Relaxed structures from a DFT study of Zn at the Σ9 (221)[1-10] symmetric tilt grain boundary in fcc Cu

They can include metastable forms and reference structures, such as a clean host or a free molecule. Learned potentials proposed many of the starting structures, and made any amorphous part.

A periodic cell (Cu159Zn), relaxed in r2SCAN with the first 24 atoms held:
160
Lattice="5.0567 7.5851 0 -5.0567 7.5851 0 0 0 24.3459" pbc="T T T"
Cu 0 0.867 0.545
Cu -2.528 8.452 0.545
Cu 0 8.452 0.545
Cu 2.528 8.452 0.545
Cu -1.264 2.915 1.049
Cu 1.264 2.915 1.049
Cu -1.264 10.5 1.049
Cu 1.264 10.5 1.049
Cu -2.529 5.087 1.557
Cu 0 5.087 1.557
Cu 2.529 5.087 1.557
Cu 0 12.672 1.557
Cu -3.793 8.88 22.789
Cu -1.264 8.88 22.789
Cu 1.264 8.88 22.789
Cu 3.793 8.88 22.789
Cu -2.529 6.708 23.297
Cu 0 6.707 23.297
Cu 2.529 6.708 23.297
Cu 0 14.293 23.297
Cu -1.264 4.66 23.801
Cu 1.264 4.66 23.801
Cu -1.264 12.245 23.801
Cu 1.264 12.245 23.801
Cu -3.789 7.141 2.216
Cu -1.261 7.141 2.216
Cu 1.268 7.141 2.216
Cu 3.796 7.141 2.216
Cu 0.007 1.673 2.859
Cu -2.521 9.259 2.858
Cu 0.007 9.258 2.859
Cu 2.536 9.258 2.859
Cu -1.256 3.808 3.384
Cu 1.272 3.809 3.384
Cu -1.256 11.393 3.385
Cu 1.272 11.393 3.384
Cu -2.519 5.899 3.985
Cu 0.009 5.9 3.987
Cu 2.538 5.9 3.988
Cu 0.009 13.485 3.987
Cu -3.78 7.991 4.618
Cu -1.252 7.991 4.618
Cu 1.277 7.991 4.619
Cu 3.805 7.991 4.619
Cu 0.015 2.533 5.19
Cu -2.513 10.119 5.19
Cu 0.014 10.118 5.19
Cu 2.543 10.118 5.189
Cu -1.248 4.641 5.769
Cu 1.281 4.641 5.771
Cu -1.248 12.227 5.771
Cu 1.281 12.226 5.769
Cu -2.508 6.727 6.39
Cu 0.02 6.729 6.395
Cu 2.548 6.728 6.398
Cu 0.02 14.314 6.396
Cu -3.771 8.835 6.979
Cu -1.242 8.835 6.979
Cu 1.286 8.835 6.979
Cu 3.814 8.835 6.979
Cu 0.022 3.378 7.547
Cu 0.024 10.964 7.547
Cu 2.551 10.964 7.548
Cu -2.506 10.961 7.55
Cu -1.238 5.471 8.176
Cu 1.29 5.47 8.178
Cu -1.238 13.055 8.178
Cu 1.291 13.057 8.176
Cu -5.031 7.56 8.786
Cu -2.5 7.557 8.775
Cu 0.031 7.56 8.787
Cu 2.556 7.56 8.787
Cu -1.237 2.11 9.31
Cu 1.289 2.11 9.311
Cu -1.229 9.695 9.311
Cu 1.297 9.696 9.31
Cu -2.495 4.231 9.945
Cu 0.031 4.228 9.943
Cu 2.561 4.23 9.945
Cu 0.036 11.815 9.942
Cu -3.762 6.276 10.613
Cu -1.225 6.275 10.613
Cu 1.301 6.276 10.615
Cu 3.825 6.278 10.615
Cu 0.022 0.87 11.132
Cu 0.059 8.455 11.132
Cu 2.568 8.453 11.127
Zn -2.489 8.46 11.175
Cu -1.231 2.923 11.623
Cu 1.29 2.942 11.627
Cu -1.214 10.528 11.626
Cu 1.307 10.51 11.622
Cu -2.503 6.663 12.727
Cu 0.024 6.696 12.718
Cu 2.553 6.705 12.717
Cu 0.026 14.281 12.718
Cu -1.232 4.643 13.239
Cu 1.293 4.661 13.239
Cu -1.244 12.246 13.239
Cu 1.282 12.229 13.239
Cu 0.03 2.481 13.731
Cu -2.499 10.074 13.734
Cu 0.028 10.066 13.731
Cu 2.558 10.064 13.73
Cu -3.766 8.01 14.391
Cu -1.242 8.009 14.391
Cu 1.287 8.012 14.39
Cu 3.818 8.012 14.391
Cu -2.506 5.892 15.045
Cu 0.02 5.899 15.04
Cu 2.55 5.903 15.041
Cu 0.023 13.484 15.04
Cu -1.243 3.758 15.566
Cu 1.285 3.762 15.565
Cu -1.242 11.347 15.564
Cu 1.286 11.344 15.566
Cu 0.021 1.669 16.164
Cu -2.508 9.256 16.163
Cu 0.02 9.254 16.163
Cu 2.549 9.253 16.163
Cu -3.775 7.166 16.799
Cu -1.248 7.166 16.8
Cu 1.28 7.166 16.799
Cu 3.81 7.166 16.799
Cu -2.512 5.037 17.372
Cu 0.016 5.038 17.369
Cu 2.545 5.038 17.368
Cu 0.017 12.623 17.369
Cu -1.249 2.929 17.949
Cu 1.279 2.93 17.949
Cu -1.249 10.515 17.949
Cu 1.28 10.514 17.949
Cu 0.012 0.845 18.576
Cu -2.516 8.43 18.576
Cu 0.012 8.43 18.576
Cu 2.54 8.429 18.575
Cu -3.781 6.322 19.159
Cu -1.252 6.322 19.158
Cu 1.276 6.322 19.157
Cu 3.805 6.322 19.158
Cu -2.518 4.194 19.729
Cu 0.01 4.195 19.727
Cu 2.539 4.195 19.727
Cu 0.011 11.779 19.727
Cu -1.257 2.104 20.359
Cu 1.271 2.105 20.359
Cu -1.257 9.689 20.359
Cu 1.271 9.689 20.359
Cu 0.006 0.014 20.963
Cu -2.521 7.599 20.963
Cu 0.007 7.598 20.963
Cu 2.535 7.598 20.962
Cu -1.259 5.464 21.488
Cu 1.27 5.464 21.487
Cu -1.258 13.049 21.487
Cu 1.27 13.049 21.488
Cu 0.002 3.348 22.13
Cu -2.526 10.933 22.13
Cu 0.002 10.932 22.13
Cu 2.531 10.932 22.131

A periodic cell (Cu159Zn), relaxed in r2SCAN with the first 24 atoms held:
160
Lattice="5.0567 7.5851 0 -5.0567 7.5851 0 0 0 24.3459" pbc="T T T"
Cu 0 0.867 0.545
Cu -2.528 8.452 0.545
Cu 0 8.452 0.545
Cu 2.528 8.452 0.545
Cu -1.264 2.915 1.049
Cu 1.264 2.915 1.049
Cu -1.264 10.5 1.049
Cu 1.264 10.5 1.049
Cu -2.529 5.087 1.557
Cu 0 5.087 1.557
Cu 2.529 5.087 1.557
Cu 0 12.672 1.557
Cu -3.793 8.88 22.789
Cu -1.264 8.88 22.789
Cu 1.264 8.88 22.789
Cu 3.793 8.88 22.789
Cu -2.529 6.708 23.297
Cu 0 6.707 23.297
Cu 2.529 6.708 23.297
Cu 0 14.293 23.297
Cu -1.264 4.66 23.801
Cu 1.264 4.66 23.801
Cu -1.264 12.245 23.801
Cu 1.264 12.245 23.801
Cu -3.789 7.14 2.215
Cu -1.261 7.14 2.215
Cu 1.267 7.14 2.215
Cu 3.796 7.14 2.216
Cu 0.007 1.671 2.859
Cu -2.522 9.256 2.858
Cu 0.007 9.256 2.858
Cu 2.536 9.256 2.858
Cu -1.258 3.805 3.384
Cu 1.271 3.806 3.384
Cu -1.257 11.391 3.383
Cu 1.271 11.39 3.384
Cu -2.52 5.896 3.986
Cu 0.008 5.896 3.986
Cu 2.536 5.897 3.986
Cu 0.008 13.482 3.986
Cu -3.781 7.986 4.618
Cu -1.252 7.986 4.616
Cu 1.277 7.986 4.617
Cu 3.805 7.986 4.619
Cu 0.013 2.529 5.189
Cu -2.515 10.114 5.188
Cu 0.013 10.113 5.187
Cu 2.542 10.113 5.19
Cu -1.25 4.635 5.769
Cu 1.278 4.636 5.77
Cu -1.25 12.221 5.769
Cu 1.279 12.22 5.769
Cu -2.51 6.722 6.393
Cu 0.017 6.722 6.393
Cu 2.546 6.721 6.396
Cu 0.018 14.307 6.396
Cu -3.775 8.828 6.977
Cu -1.246 8.829 6.974
Cu 1.283 8.828 6.977
Cu 3.811 8.828 6.98
Cu 0.019 3.372 7.547
Cu -2.509 10.956 7.545
Cu 0.02 10.956 7.545
Cu 2.549 10.957 7.548
Cu -1.241 5.462 8.177
Cu 1.284 5.463 8.177
Cu -1.241 13.046 8.177
Cu 1.291 13.048 8.176
Cu -5.033 7.548 8.785
Cu -2.504 7.55 8.778
Cu 2.552 7.549 8.785
Cu 0.024 7.55 8.778
Cu -1.238 2.102 9.31
Cu 1.286 2.102 9.307
Cu -1.238 9.684 9.304
Cu 1.296 9.688 9.306
Cu 0.026 4.22 9.95
Cu 2.55 4.221 9.939
Cu 0.037 11.806 9.939
Cu -2.495 4.221 9.95
Cu -3.763 6.266 10.617
Cu -1.234 6.273 10.613
Cu 1.295 6.266 10.618
Cu 3.822 6.265 10.618
Cu 0.032 0.856 11.116
Cu -2.504 8.433 11.108
Cu 0.05 8.434 11.107
Cu 2.571 8.441 11.116
Cu -1.23 2.907 11.629
Cu 1.282 2.905 11.629
Zn -1.231 10.496 11.643
Cu 1.315 10.491 11.629
Cu -2.508 6.71 12.719
Cu 0.017 6.711 12.719
Cu 2.546 6.712 12.72
Cu 0.021 14.296 12.719
Cu -1.245 4.66 13.219
Cu 1.281 4.663 13.22
Cu 1.286 12.247 13.222
Cu -1.245 12.258 13.248
Cu 0.021 2.492 13.739
Cu 2.557 10.077 13.739
Cu -2.513 10.087 13.755
Cu 0.034 10.085 13.755
Cu -3.771 8.024 14.391
Cu -1.244 8.026 14.395
Cu 1.282 8.023 14.393
Cu 3.812 8.019 14.395
Cu -2.509 5.907 15.034
Cu 0.015 5.906 15.034
Cu 2.541 5.908 15.04
Cu 0.021 13.494 15.039
Cu -1.247 3.773 15.563
Cu 1.279 3.775 15.566
Cu -1.246 11.36 15.577
Cu 1.285 11.361 15.566
Cu 0.016 1.679 16.165
Cu -2.512 9.265 16.17
Cu 0.016 9.265 16.17
Cu 2.544 9.264 16.165
Cu -3.778 7.175 16.796
Cu -1.251 7.174 16.797
Cu 1.276 7.174 16.798
Cu 3.805 7.174 16.798
Cu -2.514 5.048 17.368
Cu 0.013 5.048 17.368
Cu 2.54 5.048 17.372
Cu 0.014 12.634 17.371
Cu -1.252 2.938 17.949
Cu 1.276 2.938 17.95
Cu -1.252 10.524 17.956
Cu 1.276 10.524 17.95
Cu 0.01 0.851 18.575
Cu -2.519 8.435 18.576
Cu 0.01 8.436 18.576
Cu 2.538 8.437 18.576
Cu -3.783 6.329 19.158
Cu -1.255 6.328 19.158
Cu 1.274 6.329 19.158
Cu 3.802 6.329 19.159
Cu -2.52 4.2 19.727
Cu 0.009 4.201 19.727
Cu 2.537 4.2 19.73
Cu 0.009 11.786 19.73
Cu -1.258 2.109 20.358
Cu 1.27 2.109 20.358
Cu -1.259 9.693 20.36
Cu 1.27 9.694 20.359
Cu 0.006 0.018 20.963
Cu -2.523 7.602 20.963
Cu 0.005 7.602 20.963
Cu 2.534 7.603 20.963
Cu -1.26 5.466 21.487
Cu 1.268 5.467 21.488
Cu -1.26 13.052 21.488
Cu 1.269 13.052 21.488
Cu 0.002 3.349 22.13
Cu -2.527 10.934 22.131
Cu 0.002 10.934 22.131
Cu 2.531 10.934 22.13

A periodic cell (Cu159Zn), relaxed in r2SCAN with the first 24 atoms held:
160
Lattice="5.0567 7.5851 0 -5.0567 7.5851 0 0 0 24.3459" pbc="T T T"
Cu 0 0.867 0.545
Cu -2.528 8.452 0.545
Cu 0 8.452 0.545
Cu 2.528 8.452 0.545
Cu -1.264 2.915 1.049
Cu 1.264 2.915 1.049
Cu -1.264 10.5 1.049
Cu 1.264 10.5 1.049
Cu -2.529 5.087 1.557
Cu 0 5.087 1.557
Cu 2.529 5.087 1.557
Cu 0 12.672 1.557
Cu -3.793 8.88 22.789
Cu -1.264 8.88 22.789
Cu 1.264 8.88 22.789
Cu 3.793 8.88 22.789
Cu -2.529 6.708 23.297
Cu 0 6.707 23.297
Cu 2.529 6.708 23.297
Cu 0 14.293 23.297
Cu -1.264 4.66 23.801
Cu 1.264 4.66 23.801
Cu -1.264 12.245 23.801
Cu 1.264 12.245 23.801
Cu -3.789 7.14 2.215
Cu -1.26 7.139 2.215
Cu 1.268 7.139 2.216
Cu 3.796 7.14 2.215
Cu 0.008 1.672 2.858
Cu -2.52 9.257 2.857
Cu 0.008 9.256 2.858
Cu 2.536 9.257 2.859
Cu -1.256 3.806 3.385
Cu 1.272 3.807 3.384
Cu -1.256 11.392 3.382
Cu 1.273 11.392 3.384
Cu -2.518 5.898 3.987
Cu 0.01 5.897 3.988
Cu 2.539 5.898 3.987
Cu 0.01 13.483 3.986
Cu -3.779 7.988 4.618
Cu -1.25 7.987 4.617
Cu 1.278 7.987 4.618
Cu 3.806 7.989 4.618
Cu 0.015 2.53 5.191
Cu -2.512 10.115 5.187
Cu 0.015 10.115 5.186
Cu 2.544 10.116 5.191
Cu -1.247 4.638 5.773
Cu 1.281 4.638 5.77
Cu -1.247 12.222 5.768
Cu 1.282 12.223 5.77
Cu -2.508 6.725 6.396
Cu 0.02 6.725 6.396
Cu 2.548 6.724 6.396
Cu 0.021 14.31 6.395
Cu -3.769 8.832 6.976
Cu -1.243 8.83 6.975
Cu 1.284 8.832 6.976
Cu 3.814 8.831 6.979
Cu -2.506 10.956 7.543
Cu 0.023 10.956 7.543
Cu 0.022 3.373 7.551
Cu 2.552 10.958 7.551
Cu -1.239 5.466 8.181
Cu 1.287 5.466 8.178
Cu -1.238 13.047 8.173
Cu 1.293 13.051 8.177
Cu -5.023 7.561 8.781
Cu -2.499 7.557 8.786
Cu 0.025 7.557 8.786
Cu 2.549 7.561 8.781
Cu -1.236 2.102 9.314
Cu 1.292 2.102 9.31
Cu -1.236 9.688 9.308
Cu 1.294 9.687 9.31
Cu -2.493 4.22 9.949
Cu 0.03 4.221 9.949
Cu 2.551 4.208 9.936
Cu 0.041 11.793 9.936
Cu -3.747 6.275 10.619
Cu -1.231 6.276 10.617
Cu 1.285 6.276 10.618
Zn 3.825 6.253 10.639
Cu 0.046 0.875 11.134
Cu -2.487 8.455 11.124
Cu 0.036 8.455 11.125
Cu 2.56 8.46 11.133
Cu -1.227 2.919 11.628
Cu 1.303 2.921 11.628
Cu -1.227 10.509 11.626
Cu 1.299 10.507 11.627
Cu -2.501 6.715 12.722
Cu 0.02 6.715 12.722
Cu 2.541 6.717 12.735
Cu 0.036 14.301 12.735
Cu -1.24 4.664 13.224
Cu 1.285 4.663 13.227
Cu -1.24 12.247 13.238
Cu 1.292 12.248 13.227
Cu 0.029 2.489 13.73
Cu -2.499 10.079 13.732
Cu 0.029 10.079 13.733
Cu 2.557 10.074 13.73
Cu -3.764 8.027 14.399
Cu -1.24 8.026 14.397
Cu 1.285 8.027 14.4
Cu 3.817 8.024 14.4
Cu -2.507 5.907 15.036
Cu 0.021 5.907 15.037
Cu 2.549 5.905 15.042
Cu 0.022 13.491 15.042
Cu -1.243 3.77 15.558
Cu 1.284 3.77 15.561
Cu -1.243 11.355 15.566
Cu 1.286 11.355 15.56
Cu 0.02 1.68 16.167
Cu -2.508 9.266 16.168
Cu 0.02 9.266 16.169
Cu 2.548 9.265 16.168
Cu -3.776 7.174 16.798
Cu -1.248 7.173 16.798
Cu 1.28 7.173 16.799
Cu 3.809 7.173 16.8
Cu -2.513 5.045 17.366
Cu 0.015 5.045 17.367
Cu 2.543 5.045 17.37
Cu 0.016 12.63 17.369
Cu -1.25 2.937 17.949
Cu 1.278 2.937 17.95
Cu -1.25 10.523 17.952
Cu 1.279 10.523 17.95
Cu 0.011 0.851 18.576
Cu -2.517 8.435 18.576
Cu 0.012 8.435 18.576
Cu 2.54 8.436 18.576
Cu -3.782 6.327 19.157
Cu -1.254 6.327 19.157
Cu 1.274 6.327 19.158
Cu 3.803 6.327 19.158
Cu -2.518 4.199 19.727
Cu 0.01 4.2 19.727
Cu 2.538 4.199 19.728
Cu 0.01 11.784 19.728
Cu -1.258 2.108 20.359
Cu 1.27 2.108 20.359
Cu -1.258 9.692 20.359
Cu 1.271 9.694 20.359
Cu 0.006 0.017 20.963
Cu -2.522 7.602 20.963
Cu 0.006 7.602 20.963
Cu 2.534 7.602 20.963
Cu -1.259 5.466 21.487
Cu 1.269 5.466 21.488
Cu -1.259 13.051 21.488
Cu 1.269 13.051 21.487
Cu 0.002 3.349 22.13
Cu -2.526 10.933 22.131
Cu 0.002 10.934 22.13
Cu 2.531 10.933 22.131

A periodic cell (Cu159Zn), relaxed in r2SCAN with the first 24 atoms held:
160
Lattice="5.0567 7.5851 0 -5.0567 7.5851 0 0 0 24.3459" pbc="T T T"
Cu 0 0.867 0.545
Cu -2.528 8.452 0.545
Cu 0 8.452 0.545
Cu 2.528 8.452 0.545
Cu -1.264 2.915 1.049
Cu 1.264 2.915 1.049
Cu -1.264 10.5 1.049
Cu 1.264 10.5 1.049
Cu -2.529 5.087 1.557
Cu 0 5.087 1.557
Cu 2.529 5.087 1.557
Cu 0 12.672 1.557
Cu -3.793 8.88 22.789
Cu -1.264 8.88 22.789
Cu 1.264 8.88 22.789
Cu 3.793 8.88 22.789
Cu -2.529 6.708 23.297
Cu 0 6.707 23.297
Cu 2.529 6.708 23.297
Cu 0 14.293 23.297
Cu -1.264 4.66 23.801
Cu 1.264 4.66 23.801
Cu -1.264 12.245 23.801
Cu 1.264 12.245 23.801
Cu -3.789 7.14 2.217
Cu -1.26 7.14 2.216
Cu 1.268 7.14 2.216
Cu 3.796 7.14 2.217
Cu 0.008 1.672 2.859
Cu -2.52 9.257 2.856
Cu 0.008 9.258 2.859
Cu 2.536 9.258 2.86
Cu -1.256 3.807 3.386
Cu 1.272 3.807 3.384
Cu -1.256 11.393 3.384
Cu 1.272 11.392 3.386
Cu -2.519 5.898 3.988
Cu 0.01 5.898 3.989
Cu 2.538 5.899 3.987
Cu 0.01 13.483 3.988
Cu -3.778 7.989 4.618
Cu -1.25 7.989 4.618
Cu 1.278 7.989 4.619
Cu 3.806 7.989 4.62
Cu 0.015 2.531 5.191
Cu -2.513 10.115 5.184
Cu 0.015 10.117 5.19
Cu 2.543 10.117 5.193
Cu -1.248 4.638 5.774
Cu 1.28 4.639 5.771
Cu -1.248 12.224 5.771
Cu 1.281 12.224 5.774
Cu -2.508 6.724 6.397
Cu 0.018 6.727 6.396
Cu 2.548 6.725 6.397
Cu 0.022 14.312 6.396
Cu -3.771 8.833 6.978
Cu -1.244 8.833 6.977
Cu 1.285 8.833 6.98
Cu 3.814 8.833 6.98
Cu -2.506 10.956 7.539
Cu 0.021 3.374 7.553
Cu 0.024 10.96 7.552
Cu 2.551 10.96 7.555
Cu -1.24 5.465 8.185
Cu 1.284 5.468 8.177
Cu -1.232 13.053 8.176
Cu 1.293 13.051 8.185
Cu -5.027 7.558 8.781
Cu -2.501 7.558 8.782
Cu 0.025 7.558 8.781
Cu 2.555 7.561 8.783
Cu -1.236 2.105 9.315
Cu 1.288 2.1 9.313
Cu -1.23 9.685 9.312
Cu 1.295 9.691 9.315
Cu -2.496 4.221 9.96
Cu 0.023 4.223 9.965
Zn 2.561 4.235 9.989
Cu 0.042 11.808 9.965
Cu -3.757 6.279 10.615
Cu -1.234 6.28 10.615
Cu 1.287 6.299 10.613
Cu 3.835 6.3 10.612
Cu 0.038 0.86 11.123
Cu -2.489 8.442 11.121
Cu 0.041 8.446 11.122
Cu 2.568 8.451 11.126
Cu -1.23 2.905 11.636
Cu 1.293 2.89 11.648
Cu -1.218 10.475 11.648
Cu 1.303 10.491 11.636
Cu -2.507 6.706 12.72
Cu 0.019 6.707 12.72
Cu 2.55 6.705 12.717
Cu 0.023 14.29 12.719
Cu -1.243 4.659 13.222
Cu 1.284 4.658 13.225
Cu -1.242 12.242 13.227
Cu 1.285 12.245 13.221
Cu 0.023 2.493 13.746
Cu -2.501 10.078 13.747
Cu 0.031 10.077 13.746
Cu 2.555 10.076 13.74
Cu -3.771 8.021 14.391
Cu -1.242 8.021 14.393
Cu 1.287 8.019 14.391
Cu 3.815 8.019 14.39
Cu -2.509 5.904 15.034
Cu 0.019 5.903 15.035
Cu 2.547 5.903 15.034
Cu 0.019 13.489 15.035
Cu -1.245 3.772 15.564
Cu 1.284 3.771 15.566
Cu -1.244 11.356 15.566
Cu 1.285 11.357 15.564
Cu 0.019 1.677 16.166
Cu -2.51 9.262 16.168
Cu 0.019 9.262 16.167
Cu 2.547 9.262 16.165
Cu -3.777 7.171 16.796
Cu -1.249 7.17 16.796
Cu 1.28 7.171 16.796
Cu 3.808 7.172 16.795
Cu -2.513 5.046 17.368
Cu 0.015 5.045 17.369
Cu 2.544 5.046 17.368
Cu 0.015 12.63 17.368
Cu -1.25 2.936 17.949
Cu 1.279 10.521 17.95
Cu 1.278 2.937 17.95
Cu -1.25 10.521 17.95
Cu 0.011 0.849 18.574
Cu -2.517 8.434 18.575
Cu 0.011 8.434 18.575
Cu 2.54 8.434 18.574
Cu -3.782 6.327 19.157
Cu -1.253 6.327 19.158
Cu 1.275 6.327 19.157
Cu 3.804 6.327 19.157
Cu -2.519 4.199 19.727
Cu 0.01 4.199 19.727
Cu 2.538 4.199 19.727
Cu 0.01 11.784 19.727
Cu -1.258 2.107 20.357
Cu 1.27 2.107 20.358
Cu -1.258 9.692 20.358
Cu 1.271 9.692 20.358
Cu 0.006 0.017 20.962
Cu -2.523 7.601 20.963
Cu 0.006 7.601 20.963
Cu 2.534 7.601 20.963
Cu -1.259 5.466 21.487
Cu 1.269 5.466 21.487
Cu -1.259 13.051 21.487
Cu 1.269 13.051 21.487
Cu 0.002 3.348 22.13
Cu -2.526 10.934 22.13
Cu 0.002 10.934 22.13
Cu 2.53 10.934 22.13

A periodic cell (Cu159Zn), relaxed in r2SCAN with the first 24 atoms held:
160
Lattice="5.0567 7.5851 0 -5.0567 7.5851 0 0 0 24.3459" pbc="T T T"
Cu 0 0.867 0.545
Cu -2.528 8.452 0.545
Cu 0 8.452 0.545
Cu 2.528 8.452 0.545
Cu -1.264 2.915 1.049
Cu 1.264 2.915 1.049
Cu -1.264 10.5 1.049
Cu 1.264 10.5 1.049
Cu -2.529 5.087 1.557
Cu 0 5.087 1.557
Cu 2.529 5.087 1.557
Cu 0 12.672 1.557
Cu -3.793 8.88 22.789
Cu -1.264 8.88 22.789
Cu 1.264 8.88 22.789
Cu 3.793 8.88 22.789
Cu -2.529 6.708 23.297
Cu 0 6.707 23.297
Cu 2.529 6.708 23.297
Cu 0 14.293 23.297
Cu -1.264 4.66 23.801
Cu 1.264 4.66 23.801
Cu -1.264 12.245 23.801
Cu 1.264 12.245 23.801
Cu -3.789 7.14 2.217
Cu -1.26 7.14 2.217
Cu 1.268 7.141 2.217
Cu 3.797 7.14 2.215
Cu 0.009 1.671 2.859
Cu -2.52 9.256 2.859
Cu 0.008 9.256 2.859
Cu 2.537 9.258 2.858
Cu -1.255 3.807 3.385
Cu 1.274 3.806 3.384
Cu -1.255 11.39 3.383
Cu 1.273 11.391 3.385
Cu -2.518 5.896 3.99
Cu 0.011 5.896 3.988
Cu 2.539 5.895 3.983
Cu 0.01 13.482 3.988
Cu -3.778 7.987 4.621
Cu -1.25 7.986 4.62
Cu 1.278 7.987 4.619
Cu 3.808 7.987 4.618
Cu 0.018 2.531 5.188
Cu -2.512 10.113 5.189
Cu 0.015 10.116 5.189
Cu 2.545 10.115 5.191
Cu -1.247 4.636 5.774
Cu 1.282 4.634 5.77
Cu -1.246 12.219 5.77
Cu 1.282 12.222 5.774
Cu -2.507 6.722 6.401
Cu 0.019 6.721 6.399
Cu 2.549 6.717 6.386
Cu 0.023 14.307 6.399
Cu -3.768 8.831 6.98
Cu -1.244 8.831 6.98
Cu 1.28 8.835 6.974
Cu 3.822 8.835 6.974
Cu 0.024 3.371 7.55
Cu -2.504 10.957 7.548
Cu 0.024 10.956 7.55
Cu 2.552 10.959 7.553
Cu -1.239 5.461 8.187
Cu 1.285 5.453 8.181
Cu -1.23 13.039 8.181
Cu 1.293 13.046 8.187
Cu -5.014 7.553 8.792
Cu -2.501 7.554 8.789
Cu 0.014 7.553 8.791
Zn 2.556 7.552 8.799
Cu -1.228 2.115 9.319
Cu 1.296 2.107 9.312
Cu -1.236 9.692 9.312
Cu 1.288 9.7 9.319
Cu -2.495 4.223 9.96
Cu 0.033 4.223 9.957
Cu 2.562 4.22 9.954
Cu 0.034 11.808 9.958
Cu -3.757 6.274 10.623
Cu -1.231 6.274 10.624
Cu 1.293 6.262 10.639
Cu 3.832 6.264 10.638
Cu 0.041 0.866 11.128
Cu -2.488 8.45 11.122
Cu 0.041 8.45 11.127
Cu 2.569 8.457 11.154
Cu -1.223 2.919 11.634
Cu 1.304 2.912 11.63
Cu -1.225 10.497 11.63
Cu 1.301 10.505 11.634
Cu -2.504 6.713 12.722
Cu 0.022 6.714 12.726
Cu 2.553 6.704 12.731
Cu 0.026 14.298 12.726
Cu -1.241 4.666 13.225
Cu 1.286 4.662 13.221
Cu -1.238 12.246 13.222
Cu 1.289 12.25 13.226
Cu 0.029 2.493 13.735
Cu -2.499 10.077 13.734
Cu 0.03 10.078 13.736
Cu 2.558 10.079 13.735
Cu -3.768 8.024 14.395
Cu -1.24 8.024 14.396
Cu 1.289 8.023 14.394
Cu 3.816 8.024 14.395
Cu -2.507 5.906 15.037
Cu 0.023 5.905 15.036
Cu 2.55 5.902 15.039
Cu 0.02 13.489 15.037
Cu -1.242 3.77 15.561
Cu 1.286 3.77 15.56
Cu -1.242 11.354 15.561
Cu 1.286 11.356 15.561
Cu 0.021 1.679 16.166
Cu -2.508 9.264 16.166
Cu 0.021 9.264 16.166
Cu 2.549 9.264 16.166
Cu -3.776 7.172 16.797
Cu -1.247 7.172 16.797
Cu 1.282 7.173 16.797
Cu 3.81 7.173 16.797
Cu -2.512 5.045 17.367
Cu 0.017 5.045 17.367
Cu 2.545 5.044 17.368
Cu 0.016 12.629 17.367
Cu -1.249 2.937 17.949
Cu 1.28 2.937 17.949
Cu -1.248 10.522 17.949
Cu 1.28 10.522 17.949
Cu 0.013 0.85 18.575
Cu -2.515 8.435 18.575
Cu 0.013 8.435 18.575
Cu 2.541 8.435 18.575
Cu -3.781 6.327 19.156
Cu -1.252 6.327 19.157
Cu 1.276 6.327 19.157
Cu 3.805 6.326 19.156
Cu -2.517 4.199 19.727
Cu 0.011 4.199 19.727
Cu 2.539 4.198 19.727
Cu 0.01 11.784 19.727
Cu -1.257 2.107 20.358
Cu 1.272 2.108 20.358
Cu -1.256 9.693 20.358
Cu 1.272 9.693 20.358
Cu 0.007 0.016 20.962
Cu -2.521 7.602 20.962
Cu 0.007 7.601 20.962
Cu 2.535 7.602 20.963
Cu -1.259 5.466 21.487
Cu 1.27 5.466 21.487
Cu -1.259 13.051 21.487
Cu 1.269 13.051 21.487
Cu 0.002 3.349 22.13
Cu -2.526 10.934 22.13
Cu 0.002 10.934 22.13
Cu 2.531 10.934 22.13
